Relaxed structures: P4/mmm CoPt(101) on R-3m KNdTe2(0001)

3 cells of CoPt(101) on 2 of KNdTe2(0001), with [10-1] along [11-20]; the film is strained by +0.5% and −0.7% in the plane and +0.1% along its normal. The learned potential PET-MAD placed the film on the substrate, for up to three pairs of terminations. DFT then relaxed up to 6 Å on each side of the interface, with the rest of the substrate held and the rest of the film rigid, and the same atoms of each slab alone.

The interface (18 Co, 6 K, 6 Nd, 18 Pt and 12 Te atoms), relaxed in r2SCAN+rVV10:
60
Lattice="-2.2978 3.9799 0 -6.8934 -3.9799 0 0 0 51.2" pbc="T T F"
K -4.619 -0.016 6.694
Te -6.917 -1.343 8.645
Te -4.573 2.665 8.621
Nd -6.913 1.313 10.457
Nd -2.281 1.332 10.453
Te -4.596 0 12.268
Te 0 0 12.268
K -6.893 -1.327 14.554
K -2.298 -1.327 14.554
Te -4.596 -2.653 16.84
Te -2.298 1.327 16.84
Nd -4.596 0 18.612
Nd 0 0 18.612
Te -6.893 -1.327 20.383
Te -2.298 -1.327 20.383
K -4.596 -2.653 22.669
K -2.298 1.327 22.669
Te -4.596 0 24.955
Te 0 0 24.955
Nd -6.906 -1.335 26.755
Nd -4.582 2.659 26.763
Te -6.913 1.315 28.501
Te -2.277 1.337 28.509
K -4.59 0.003 30.601
Pt -8.233 -1.65 33.623
Pt -5.933 -0.333 33.642
Pt -3.63 0.999 33.638
Co -5.883 -3.029 33.711
Co -3.586 -1.714 33.735
Co -1.304 -0.378 33.703
Pt -5.145 -1.725 35.828
Co -7.442 -0.421 35.797
Pt -2.846 -0.396 35.827
Co -5.133 0.905 35.805
Pt -0.55 0.933 35.814
Co -2.832 2.241 35.797
Co -6.663 -1.742 37.984
Co -4.363 -0.416 37.986
Pt -6.665 0.92 37.976
Co -2.066 0.913 37.984
Pt -4.367 2.248 37.976
Pt -2.072 3.579 37.971
Co -5.896 -3.065 40.142
Co -3.599 -1.738 40.142
Pt -5.896 -0.412 40.142
Co -1.301 -0.412 40.142
Pt -3.599 0.915 40.142
Pt -1.301 2.241 40.142
Pt -5.112 -1.77 42.313
Co -7.41 -0.444 42.313
Pt -2.814 -0.444 42.313
Co -5.112 0.883 42.313
Pt -0.516 0.883 42.313
Co -2.814 2.209 42.313
Co -6.625 -1.802 44.484
Co -4.327 -0.476 44.484
Pt -6.625 0.851 44.484
Co -2.03 0.851 44.484
Pt -4.327 2.178 44.484
Pt -2.03 3.504 44.484

The strained slab of P4/mmm CoPt(101) alone (18 Co and 18 Pt atoms), relaxed in r2SCAN+rVV10:
36
Lattice="-2.2978 3.9799 0 -6.8934 -3.9799 0 0 0 24" pbc="T T F"
Pt -8.22 -1.661 6.575
Pt -5.922 -0.334 6.575
Pt -3.624 0.993 6.575
Co -5.883 -3.036 6.654
Co -3.585 -1.709 6.654
Co -1.287 -0.383 6.654
Co -7.422 -0.431 8.733
Co -5.124 0.896 8.733
Co -2.826 2.223 8.733
Pt -5.132 -1.736 8.763
Pt -2.834 -0.409 8.763
Pt -0.536 0.917 8.763
Co -6.646 -1.761 10.921
Co -4.348 -0.435 10.921
Pt -6.649 0.901 10.915
Co -2.051 0.892 10.921
Pt -4.352 2.227 10.915
Pt -2.054 3.554 10.915
Co -5.87 -3.106 13.085
Co -3.572 -1.779 13.085
Pt -5.87 -0.452 13.085
Co -1.274 -0.452 13.085
Pt -3.572 0.874 13.085
Pt -1.274 2.201 13.085
Pt -5.085 -1.811 15.256
Co -7.383 -0.484 15.256
Pt -2.787 -0.484 15.256
Co -5.085 0.842 15.256
Pt -0.489 0.842 15.256
Co -2.787 2.169 15.256
Co -6.598 -1.843 17.427
Co -4.301 -0.516 17.427
Pt -6.598 0.81 17.427
Co -2.003 0.81 17.427
Pt -4.301 2.137 17.427
Pt -2.003 3.464 17.427
